Relaxed surfaces of CuZr6Bi6S19Cl5 (Pmn21)

Miller indices refer to the conventional cell with roughly a = 11.4 Å, b = 13.0 Å, c = 12.2 Å. A slab's termination, or an adsorbate's site, needn't be the most stable one. Unless it was free, the lattice is the bulk crystal's, which may come from another functional.

A (011) slab (24 Bi, 20 Cl, 4 Cu, 76 S and 24 Zr atoms), relaxed in r2SCAN+rVV10 with the first 92 atoms held:
148
Lattice="11.4071 0 0 0 17.8577 0 0 0 34.4397" pbc="T T F"
S 1.894 8.449 12.022
S 9.513 8.449 12.022
S 5.704 8.466 12.081
S 0 2.183 12.163
S 3.816 2.159 12.201
S 7.591 2.159 12.201
Zr 5.704 14.407 12.441
Zr 1.893 14.416 12.472
Zr 9.514 14.416 12.472
Zr 0 17.758 13.012
Zr 3.8 17.703 13.075
Zr 7.607 17.703 13.075
S 5.704 12.069 13.186
S 1.867 12.108 13.31
S 9.54 12.108 13.31
S 0 5.809 13.516
S 3.791 5.791 13.512
S 7.616 5.791 13.512
Bi 1.906 2.918 14.042
Bi 5.704 2.887 14.044
Bi 9.501 2.918 14.042
S 3.81 15.232 14.035
S 7.597 15.232 14.035
S 0 15.29 14.055
Cu 0 13.002 14.332
Zr 1.903 7.333 14.426
Zr 9.504 7.333 14.426
Zr 5.704 7.266 14.477
S 1.882 0.399 14.735
S 9.525 0.399 14.735
S 5.704 0.379 14.768
S 0 8.988 15.067
S 3.822 8.954 15.085
S 7.585 8.954 15.085
Cl 0 3.269 15.98
Cl 3.774 3.255 15.995
Cl 7.633 3.255 15.995
Cl 3.848 12.449 16.411
Cl 7.559 12.449 16.411
S 0 12.419 16.508
S 1.888 6.313 16.679
S 5.704 6.273 16.701
S 9.519 6.313 16.679
Bi 1.819 14.226 16.927
Bi 9.588 14.226 16.927
Bi 5.704 14.359 16.909
Bi 0 8.105 17.524
Bi 3.797 8.102 17.554
Bi 7.61 8.102 17.554
S 0 16.162 17.721
S 3.836 16.283 17.769
S 7.571 16.283 17.769
Cl 1.929 10.028 18.017
Cl 5.704 10.013 18.029
Cl 9.478 10.028 18.017
Cl 1.855 1.497 18.307
Cl 9.552 1.497 18.307
S 5.704 1.597 18.283
Cu 5.704 17.246 18.726
S 5.704 13.609 19.405
S 1.923 13.597 19.45
S 9.484 13.597 19.45
S 3.781 4.457 19.648
S 7.626 4.457 19.648
S 0 4.412 19.657
Zr 0 15.268 20.007
Zr 3.81 15.298 20.018
Zr 7.597 15.298 20.018
Bi 3.885 1.899 20.114
Bi 7.522 1.899 20.114
Bi 0 1.873 20.246
S 1.913 7.389 20.388
S 5.704 7.391 20.406
S 9.494 7.389 20.388
S 1.894 16.806 20.932
S 9.513 16.806 20.932
S 5.704 16.822 20.992
S 0 10.539 21.073
S 3.816 10.515 21.112
S 7.591 10.515 21.112
Zr 1.893 4.915 21.382
Zr 5.704 4.906 21.351
Zr 9.514 4.915 21.382
Zr 0 8.257 21.922
Zr 3.8 8.202 21.985
Zr 7.607 8.202 21.985
S 5.704 2.568 22.097
S 1.867 2.607 22.22
S 9.54 2.607 22.22
S 3.791 14.148 22.423
S 7.616 14.148 22.423
S 0 14.166 22.426
S 0 3.949 7.498
Cl 3.847 3.859 7.639
Cl 7.561 3.859 7.639
Bi 1.786 5.647 8.071
Bi 9.621 5.647 8.071
Bi 5.704 5.787 8.183
S 0 7.658 8.762
S 3.867 7.8 8.842
S 7.54 7.8 8.842
Cl 1.857 11.042 9.354
Cl 9.55 11.042 9.354
S 5.704 11.058 9.354
Cu 5.704 8.839 9.8
S 1.917 5.198 10.613
S 5.704 5.185 10.648
S 9.49 5.198 10.613
S 0 13.915 10.746
S 3.783 13.945 10.736
S 7.624 13.945 10.736
Zr 0 6.898 11.098
Zr 3.799 6.945 11.133
Zr 7.608 6.945 11.133
Bi 3.886 11.411 11.201
Bi 7.521 11.411 11.201
Bi 0 11.403 11.329
S 1.913 16.877 11.531
S 5.704 16.879 11.547
S 9.494 16.877 11.531
S 3.8 5.743 22.899
S 7.607 5.743 22.899
Cu 0 3.544 23.003
S 0 5.777 22.976
Bi 1.91 11.237 22.965
Bi 5.704 11.207 22.964
Bi 9.497 11.237 22.965
Zr 5.704 15.624 23.314
Zr 1.902 15.681 23.277
Zr 9.505 15.681 23.277
S 1.878 8.748 23.654
S 5.704 8.73 23.685
S 9.529 8.748 23.654
S 0 17.396 23.903
S 3.819 17.372 23.908
S 7.589 17.372 23.908
Cl 0 11.594 24.935
Cl 3.779 11.579 24.946
Cl 7.628 11.579 24.946
S 1.894 14.742 25.586
S 5.704 14.721 25.604
S 9.513 14.742 25.586
Bi 0 16.566 26.316
Bi 3.796 16.575 26.328
Bi 7.611 16.575 26.328
Cl 1.909 0.601 26.976
Cl 5.704 0.581 27.01
Cl 9.498 0.601 26.976

A (010) slab (12 Bi, 10 Cl, 2 Cu, 38 S and 12 Zr atoms), relaxed in r2SCAN+rVV10:
74
Lattice="11.4071 0 0 0 12.216 0 0 0 28.1466" pbc="T T F"
S 0 8.405 7.534
S 3.817 8.419 7.574
S 7.59 8.419 7.574
Bi 1.905 10.229 8.359
Bi 5.704 10.218 8.384
Bi 9.502 10.229 8.359
Cl 0 12.094 9.025
Cl 3.778 12.092 9.056
Cl 7.629 12.092 9.056
S 1.913 5.761 9.351
S 5.704 5.774 9.357
S 9.494 5.761 9.351
Zr 0 7.388 9.775
Zr 3.801 7.397 9.852
Zr 7.606 7.397 9.852
S 1.882 9.059 10.628
S 9.525 9.059 10.628
S 5.704 9.063 10.664
S 0 3.172 10.997
S 3.779 3.192 10.955
S 7.628 3.192 10.955
Zr 5.704 4.731 11.784
Zr 1.892 4.767 11.807
Zr 9.515 4.767 11.807
Cl 1.853 0.191 12.139
S 5.704 0.22 12.092
Cl 9.554 0.191 12.139
S 0 6.521 12.284
S 3.811 6.461 12.312
S 7.596 6.461 12.312
Bi 3.884 1.772 13.124
Bi 7.523 1.772 13.124
Bi 0 1.854 13.237
S 5.704 3.665 14.004
Cu 5.704 11.251 14.014
S 1.868 3.787 14.065
S 9.539 3.787 14.065
Cu 0 5.143 14.133
S 0 9.773 14.143
S 3.836 9.895 14.082
S 7.571 9.895 14.082
Bi 5.704 7.962 14.91
Bi 1.819 7.88 15.022
Bi 9.588 7.88 15.022
S 1.892 0.353 15.834
S 9.515 0.353 15.834
S 5.704 0.413 15.862
Cl 3.85 6.299 16.007
Cl 7.557 6.299 16.007
S 0 6.328 16.055
Zr 3.811 10.875 16.34
Zr 7.596 10.875 16.34
Zr 0 10.839 16.363
S 5.704 9.28 17.15
S 1.924 9.3 17.192
S 9.483 9.3 17.192
S 0 2.955 17.483
S 3.821 2.951 17.519
S 7.586 2.951 17.519
Zr 1.902 1.289 18.295
Zr 9.505 1.289 18.295
Zr 5.704 1.28 18.372
S 0 11.882 18.789
S 3.79 11.869 18.796
S 7.617 11.869 18.796
Cl 1.926 5.984 19.09
Cl 5.704 5.986 19.122
Cl 9.482 5.984 19.09
Bi 0 4.11 19.762
Bi 3.798 4.121 19.787
Bi 7.609 4.121 19.787
S 1.887 2.311 20.573
S 5.704 2.297 20.613
S 9.52 2.311 20.573

A (101) slab (24 Bi, 20 Cl, 4 Cu, 76 S and 24 Zr atoms), relaxed in r2SCAN+rVV10 with the first 50 atoms held:
148
Lattice="13.0256 0 0 0 16.7138 0 0 0 30.6314" pbc="T T F"
S 0.058 1.766 12.954
Bi 0.927 4.399 12.983
S 12.967 10.123 12.954
Bi 12.099 12.756 12.983
Cl 1.87 6.948 13.38
Cl 11.156 15.305 13.38
S 11.241 6.797 13.469
S 1.785 15.154 13.469
Zr 2.274 0.995 13.674
Zr 10.752 9.352 13.674
S 9.513 3.596 13.82
S 3.513 11.952 13.82
S 3.112 3.439 14.022
S 9.914 11.796 14.022
Zr 8.781 6.067 14.138
Zr 4.244 14.424 14.138
Cl 8.271 0.213 14.405
S 4.733 0.256 14.364
Cl 4.754 8.569 14.405
S 8.293 8.613 14.364
Bi 7.202 2.722 14.669
Bi 5.823 11.079 14.669
S 6.496 5.386 14.794
S 6.529 13.743 14.794
S 0.003 4.299 15.837
S 13.023 12.656 15.837
Bi 0.817 6.993 15.876
Bi 12.208 15.35 15.876
Cl 11.156 1.124 16.092
Cl 1.87 9.481 16.092
S 1.785 1.025 16.237
S 11.241 9.382 16.237
Zr 2.259 3.574 16.478
Zr 10.767 11.931 16.478
S 9.55 6.196 16.62
S 3.476 14.553 16.62
S 3.072 6.038 16.769
S 9.953 14.395 16.769
Zr 4.244 0.308 16.92
Zr 8.781 8.665 16.92
S 4.744 2.854 17.124
S 8.282 11.211 17.124
Cl 8.291 2.787 17.164
Cl 4.734 11.144 17.164
Bi 7.225 5.328 17.431
Bi 5.8 13.685 17.431
S 6.496 7.963 17.554
S 6.529 16.32 17.554
Cu 12.981 4.581 18.128
Cu 0.045 12.938 18.128
S 12.966 4.756 7.477
S 0.06 13.113 7.477
Cl 1.862 1.53 7.748
Bi 12.389 7.376 7.712
Cl 11.164 9.887 7.748
Bi 0.637 15.733 7.712
S 11.168 1.699 7.806
S 1.858 10.056 7.806
S 3.335 6.999 8.059
S 9.691 15.356 8.059
S 10.03 6.545 8.429
S 2.996 14.902 8.429
Cl 4.628 3.455 8.49
Zr 10.836 4.021 8.457
Cl 8.398 11.812 8.49
Zr 2.19 12.378 8.457
Bi 5.416 5.812 8.812
Bi 7.609 14.169 8.812
Zr 9.026 0.888 8.898
S 8.364 3.451 8.867
Zr 4 9.245 8.898
S 4.662 11.808 8.867
S 6.66 0.275 9.162
S 6.366 8.632 9.162
Cu 0.141 5.117 9.744
Cu 12.885 13.473 9.744
S 0.053 7.428 10.212
S 12.972 15.785 10.212
Bi 0.945 1.961 10.276
Bi 12.08 10.318 10.276
S 2.023 4.277 10.621
S 11.002 12.634 10.621
S 11.295 4.186 10.877
Zr 10.731 6.785 10.939
S 1.731 12.543 10.877
Zr 2.295 15.142 10.939
S 3.116 0.82 11.193
S 9.91 9.177 11.193
S 9.56 1.031 11.286
Cl 4.831 5.882 11.331
S 3.466 9.388 11.286
Cl 8.195 14.238 11.331
Zr 8.661 3.537 11.403
Zr 4.364 11.894 11.403
S 8.302 6.065 11.569
S 4.724 14.422 11.569
Bi 7.12 0.154 11.799
Bi 5.905 8.511 11.799
S 6.424 2.774 11.973
S 6.602 11.131 11.973
S 13.016 6.851 18.542
S 0.01 15.208 18.542
Bi 12.183 1.413 18.825
Bi 0.842 9.77 18.825
S 1.808 3.559 19.052
S 11.121 3.77 19.126
S 11.217 11.916 19.052
S 1.905 12.126 19.126
Zr 2.217 6.119 19.197
Zr 10.808 14.476 19.197
S 9.861 0.24 19.266
S 3.165 8.597 19.266
S 3.48 0.448 19.409
S 9.546 8.804 19.409
S 4.816 5.435 19.643
S 8.21 13.792 19.643
Zr 4.275 2.842 19.688
Zr 8.75 11.199 19.688
Cl 8.341 5.415 19.922
Cl 4.685 13.772 19.922
S 6.643 2.196 20.161
S 6.383 10.553 20.161
Bi 7.289 7.869 20.415
Bi 5.736 16.226 20.415
S 12.725 1.115 21.409
S 0.301 9.472 21.409
Zr 10.381 0.405 21.649
Zr 2.645 8.762 21.649
Bi 11.696 3.958 21.66
S 1.969 6.217 21.715
Bi 1.33 12.315 21.66
S 11.056 14.574 21.715
Cl 11.014 6.356 21.857
Cl 2.012 14.713 21.857
Zr 4.48 5.618 22.062
Zr 8.546 13.975 22.062
S 3.806 3.146 22.181
S 9.22 11.503 22.181
S 9.622 2.656 22.44
S 3.404 11.013 22.44
Bi 6.422 2.62 22.704
Bi 6.603 10.977 22.704
S 4.758 7.961 22.754
Cl 8.241 8.293 22.774
S 8.268 16.318 22.754
Cl 4.785 16.65 22.774
S 6.669 5.122 23.015
S 6.356 13.479 23.015

A (101) slab (36 Bi, 30 Cl, 6 Cu, 114 S and 36 Zr atoms), relaxed in r2SCAN+rVV10 with the first 50 atoms held:
222
Lattice="13.0256 0 0 0 16.7138 0 0 0 38.9688" pbc="T T F"
S 3.072 6.038 16.769
S 9.953 14.395 16.769
Zr 4.244 0.308 16.92
Zr 8.781 8.665 16.92
S 4.744 2.854 17.124
S 8.282 11.211 17.124
Cl 8.291 2.787 17.164
Cl 4.734 11.144 17.164
Bi 7.225 5.328 17.431
Bi 5.8 13.685 17.431
S 6.496 7.963 17.554
S 6.529 16.32 17.554
Cu 12.981 4.581 18.128
Cu 0.045 12.938 18.128
S 0.003 6.848 18.567
S 13.023 15.205 18.567
Bi 12.099 1.345 18.662
Bi 0.927 9.702 18.662
S 11.067 3.713 18.939
S 1.959 12.07 18.939
S 1.814 3.585 19.059
S 11.212 11.942 19.059
Zr 2.259 6.159 19.246
Zr 10.767 14.516 19.246
S 3.513 0.455 19.407
S 9.513 8.812 19.407
S 9.914 0.243 19.549
S 3.112 8.6 19.549
Zr 4.327 2.908 19.691
Zr 8.698 11.265 19.691
S 4.744 5.465 19.92
S 8.282 13.822 19.92
Cl 8.291 5.421 19.984
Cl 4.734 13.778 19.984
Bi 7.202 7.905 20.22
Bi 5.823 16.262 20.22
S 6.573 2.219 20.334
S 6.452 10.576 20.334
S 12.967 1.195 21.291
Bi 12.099 3.827 21.321
S 0.058 9.552 21.291
Bi 0.927 12.184 21.321
Cl 11.156 6.376 21.717
Cl 1.87 14.733 21.717
S 1.785 6.225 21.806
S 11.241 14.582 21.806
Zr 10.752 0.423 22.011
Zr 2.274 8.78 22.011
S 3.513 3.024 22.157
S 9.513 11.381 22.157
S 12.983 4.768 7.504
S 0.043 13.125 7.504
Cl 1.905 1.531 7.683
Bi 12.376 7.382 7.692
Cl 11.121 9.888 7.683
Bi 0.65 15.739 7.692
S 11.16 1.728 7.784
S 1.866 10.085 7.784
S 3.342 7.029 8.026
S 9.683 15.386 8.026
S 10.021 6.55 8.412
S 3.005 14.907 8.412
Cl 4.618 3.483 8.471
Zr 10.841 4.047 8.469
Cl 8.408 11.84 8.471
Zr 2.185 12.404 8.469
Bi 5.428 5.833 8.751
Bi 7.598 14.19 8.751
Zr 9.035 0.921 8.877
S 8.366 3.475 8.883
Zr 3.991 9.278 8.877
S 4.66 11.832 8.883
S 6.641 0.32 9.075
S 6.385 8.677 9.075
Cu 0.135 5.15 9.78
Cu 12.89 13.507 9.78
Bi 1.032 2.002 10.214
S 0.031 7.474 10.187
Bi 11.993 10.359 10.214
S 12.994 15.831 10.187
S 2.039 4.335 10.635
S 10.986 12.692 10.635
S 11.294 4.206 10.886
Zr 10.717 6.812 10.94
S 1.731 12.562 10.886
Zr 2.309 15.169 10.94
S 3.16 0.836 11.198
S 9.866 9.193 11.198
S 9.512 1.027 11.275
Cl 4.875 5.921 11.268
S 3.513 9.383 11.275
Cl 8.151 14.278 11.268
Zr 8.666 3.553 11.422
Zr 4.359 11.91 11.422
S 8.305 6.074 11.595
S 4.721 14.431 11.595
Bi 7.026 0.196 11.678
Bi 6 8.553 11.678
S 6.418 2.811 11.994
S 6.607 11.168 11.994
S 0.089 1.754 12.853
S 12.937 10.111 12.853
Bi 0.936 4.39 13.003
Bi 12.09 12.747 13.003
S 11.264 6.812 13.431
Cl 1.908 6.919 13.358
S 1.762 15.169 13.431
Cl 11.118 15.276 13.358
Zr 2.266 1.025 13.699
Zr 10.76 9.382 13.699
S 9.516 3.594 13.845
S 3.51 11.951 13.845
S 3.123 3.437 14.03
S 9.902 11.794 14.03
Zr 8.777 6.076 14.188
Zr 4.249 14.433 14.188
Cl 8.188 0.183 14.354
S 4.716 0.252 14.352
Cl 4.838 8.54 14.354
S 8.309 8.609 14.352
Bi 7.226 2.637 14.702
Bi 5.799 10.994 14.702
S 6.512 5.374 14.773
S 6.513 13.731 14.773
S 0.005 4.285 15.833
S 13.02 12.642 15.833
Bi 0.822 6.996 15.895
Bi 12.204 15.353 15.895
Cl 11.145 1.104 16.06
Cl 1.881 9.461 16.06
S 1.776 1.02 16.22
S 11.25 9.377 16.22
Zr 2.261 3.585 16.504
Zr 10.765 11.942 16.504
S 9.566 6.193 16.626
S 3.46 14.55 16.626
S 9.919 2.864 22.348
S 3.107 11.221 22.348
Zr 4.249 5.495 22.496
Zr 8.777 13.852 22.496
S 4.736 8.036 22.689
Cl 8.277 7.994 22.72
Cl 4.748 16.351 22.72
S 8.289 16.393 22.689
Bi 5.808 2.156 23.055
S 6.53 4.815 23.124
Bi 7.218 10.513 23.055
S 6.495 13.172 23.124
S 0.038 3.687 24.208
Bi 12.236 6.49 24.229
S 12.988 12.044 24.208
Bi 0.79 14.847 24.229
S 11.241 0.427 24.549
Cl 1.769 0.542 24.461
S 1.785 8.784 24.549
Cl 11.256 8.899 24.461
Zr 10.817 2.972 24.793
Zr 2.209 11.329 24.793
S 3.455 5.623 24.939
S 9.57 13.98 24.939
S 9.978 5.434 25.023
S 3.048 13.791 25.023
Zr 4.261 8.07 25.259
Zr 8.765 16.426 25.259
S 8.288 2.253 25.438
S 4.738 10.61 25.438
Cl 4.68 2.223 25.473
Cl 8.345 10.579 25.473
Bi 5.805 4.819 25.79
Bi 7.221 13.176 25.79
S 6.489 7.397 25.977
S 6.536 15.754 25.977
Cu 0.083 3.997 26.513
Cu 12.943 12.354 26.513
S 0.009 6.267 26.89
S 13.016 14.624 26.89
Bi 0.774 0.83 27.251
Bi 12.251 9.187 27.251
S 11.207 2.988 27.385
S 1.818 11.344 27.385
S 1.903 3.162 27.53
Zr 10.784 5.54 27.473
S 11.122 11.519 27.53
Zr 2.242 13.896 27.473
S 9.888 8.033 27.58
S 3.138 16.39 27.58
S 3.455 8.232 27.752
S 9.571 16.589 27.752
S 8.192 4.852 27.937
S 4.833 13.209 27.937
Zr 8.738 2.254 27.991
Zr 4.287 10.611 27.991
Cl 4.649 4.833 28.259
Cl 8.377 13.19 28.259
S 6.378 1.582 28.493
S 6.648 9.939 28.493
Bi 5.67 7.284 28.855
Bi 7.355 15.641 28.855
S 0.315 0.515 29.819
S 12.711 8.872 29.819
S 11.027 5.636 30.012
Zr 10.35 8.162 29.974
S 1.999 13.993 30.012
Zr 2.676 16.519 29.974
Bi 1.338 3.373 30.059
Bi 11.688 11.73 30.059
Cl 2.024 5.768 30.242
Cl 11.002 14.124 30.242
Zr 8.527 5.029 30.353
Zr 4.499 13.386 30.353
S 9.185 2.577 30.496
S 3.84 10.934 30.496
S 3.416 2.058 30.817
S 9.609 10.415 30.817
Bi 6.546 2.072 31.027
Bi 6.479 10.429 31.027
S 8.231 7.376 31.06
S 4.794 15.733 31.06
Cl 4.734 7.742 31.188
Cl 8.291 16.099 31.188
S 6.322 4.573 31.313
S 6.704 12.93 31.313

A (110) slab (24 Bi, 20 Cl, 4 Cu, 76 S and 24 Zr atoms), relaxed in r2SCAN+rVV10 with the first 94 atoms held:
148
Lattice="12.216 0 0 0 17.3144 0 0 0 34.8655" pbc="T T F"
S 0.421 5.122 12.192
Cl 11.925 13.738 12.155
S 9.916 2.529 12.403
S 2.302 11.183 12.428
Zr 7.456 14.059 12.436
Zr 4.776 16.862 12.375
S 11.851 8.586 12.683
Cl 0.195 17.13 12.66
Bi 10.272 11.678 12.885
S 9.281 6.069 13.021
S 3.173 15.003 13.263
Bi 4.164 9.394 13.399
Cl 6.303 3.942 13.624
S 5.743 12.486 13.601
Zr 1.348 7.013 13.848
S 3.808 1.228 13.881
Zr 10.884 4.21 13.909
S 8.41 9.889 13.856
Cl 5.817 7.334 14.129
S 6.529 15.95 14.092
S 9.054 13.432 14.389
Bi 7.895 1.895 14.53
S 2.946 5.161 14.727
Bi 1.866 16.699 14.749
S 0.366 2.591 15.039
Cl 11.927 11.266 15.008
Zr 4.776 14.367 15.224
Cu 5.166 0.034 15.317
S 9.799 0.044 15.326
S 2.29 8.703 15.327
Zr 7.464 11.618 15.35
Cl 0.195 14.685 15.451
S 11.851 6.066 15.561
Bi 10.252 9.193 15.757
S 9.306 3.608 15.891
S 3.198 12.483 16.082
Bi 4.164 6.883 16.267
S 5.757 9.996 16.46
S 6.354 1.474 16.578
Zr 1.356 4.447 16.652
S 8.41 7.401 16.697
S 3.808 16.082 16.691
Zr 10.855 1.711 16.785
Cl 5.819 4.833 16.955
S 6.474 13.462 16.977
S 9.064 10.942 17.288
Bi 7.895 16.813 17.266
S 2.956 2.615 17.577
Bi 1.787 14.058 17.599
S 0.366 0.095 17.888
Cl 11.927 8.724 17.911
Zr 4.747 11.846 18.08
S 2.302 6.156 18.169
Zr 7.464 9.11 18.214
S 9.916 14.789 18.175
S 0.246 12.083 18.288
S 11.865 3.561 18.405
Bi 10.272 6.674 18.598
S 9.306 1.074 18.784
S 3.198 9.949 18.975
Bi 4.144 4.364 19.109
S 5.743 7.491 19.305
Cl 6.303 16.186 19.414
Zr 1.356 1.939 19.515
S 8.398 4.854 19.538
S 3.691 13.513 19.54
Cu 11.274 13.523 19.549
Zr 10.884 16.504 19.642
S 6.474 10.966 19.827
Cl 5.819 2.291 19.858
S 9.054 8.396 20.139
Bi 7.974 14.172 20.117
Bi 1.787 11.661 20.336
S 2.946 0.125 20.477
Cl 11.925 6.222 20.737
S 0.421 14.921 20.773
S 2.302 3.668 21.009
Zr 7.456 6.544 21.018
Zr 4.776 9.347 20.956
S 9.916 12.328 20.985
Cl 0.195 9.615 21.241
S 11.851 1.071 21.264
Bi 10.272 4.162 21.466
S 9.281 15.868 21.602
S 3.173 7.488 21.845
Bi 4.164 1.879 21.981
S 5.743 4.97 22.183
Cl 6.303 13.741 22.206
S 8.41 2.373 22.438
Zr 1.348 16.812 22.429
S 3.808 11.027 22.462
Zr 10.884 14.009 22.491
S 6.529 8.435 22.674
Cl 5.817 17.133 22.71
S 3.482 2.688 7.46
S 6.181 0.55 7.955
S 8.475 15.168 8.064
Bi 2.224 4.244 8.951
S 2.303 10.459 8.963
Cl 11.843 16.472 9.148
Zr 4.605 1.662 9.402
S 0.063 7.823 9.406
S 0.394 2.513 9.575
S 9.884 5.09 9.609
Zr 7.252 16.441 9.655
Bi 10.291 14.625 9.847
Bi 3.731 11.881 10.443
S 3.066 17.309 10.413
Cl 6.488 6.492 10.571
S 5.647 14.89 10.743
S 3.805 3.622 10.908
Cu 11.232 3.723 10.902
Zr 1.419 9.185 10.892
Cl 5.511 10.089 10.88
S 8.452 12.437 10.975
Zr 10.987 6.601 11.126
S 6.395 1.116 11.279
Bi 7.894 4.58 11.422
S 8.95 16.036 11.561
Bi 1.755 1.859 11.718
S 3.019 7.567 11.877
S 9.127 5.99 22.989
Bi 7.863 11.697 23.148
S 2.842 14.836 23.305
Bi 1.786 8.977 23.443
S 0.287 12.44 23.587
Zr 4.879 6.955 23.74
S 2.344 1.12 23.891
Cl 11.619 3.467 23.986
Zr 7.527 4.372 23.973
Cu 5.124 9.833 23.963
S 9.913 9.935 23.958
S 11.755 15.981 24.122
Cl 0.38 7.065 24.295
Bi 9.839 1.676 24.423
S 9.174 13.562 24.452
Bi 4.183 16.246 25.018
Zr 1.144 14.43 25.21
S 3.776 8.466 25.257
S 6.502 11.043 25.291
S 6.171 5.733 25.46
Zr 10.713 11.895 25.463
Cl 5.735 14.399 25.717
S 8.411 3.098 25.902
Bi 8.332 9.313 25.915
S 2.367 15.703 26.802
S 0.073 13.007 26.91
S 9.59 10.869 27.405
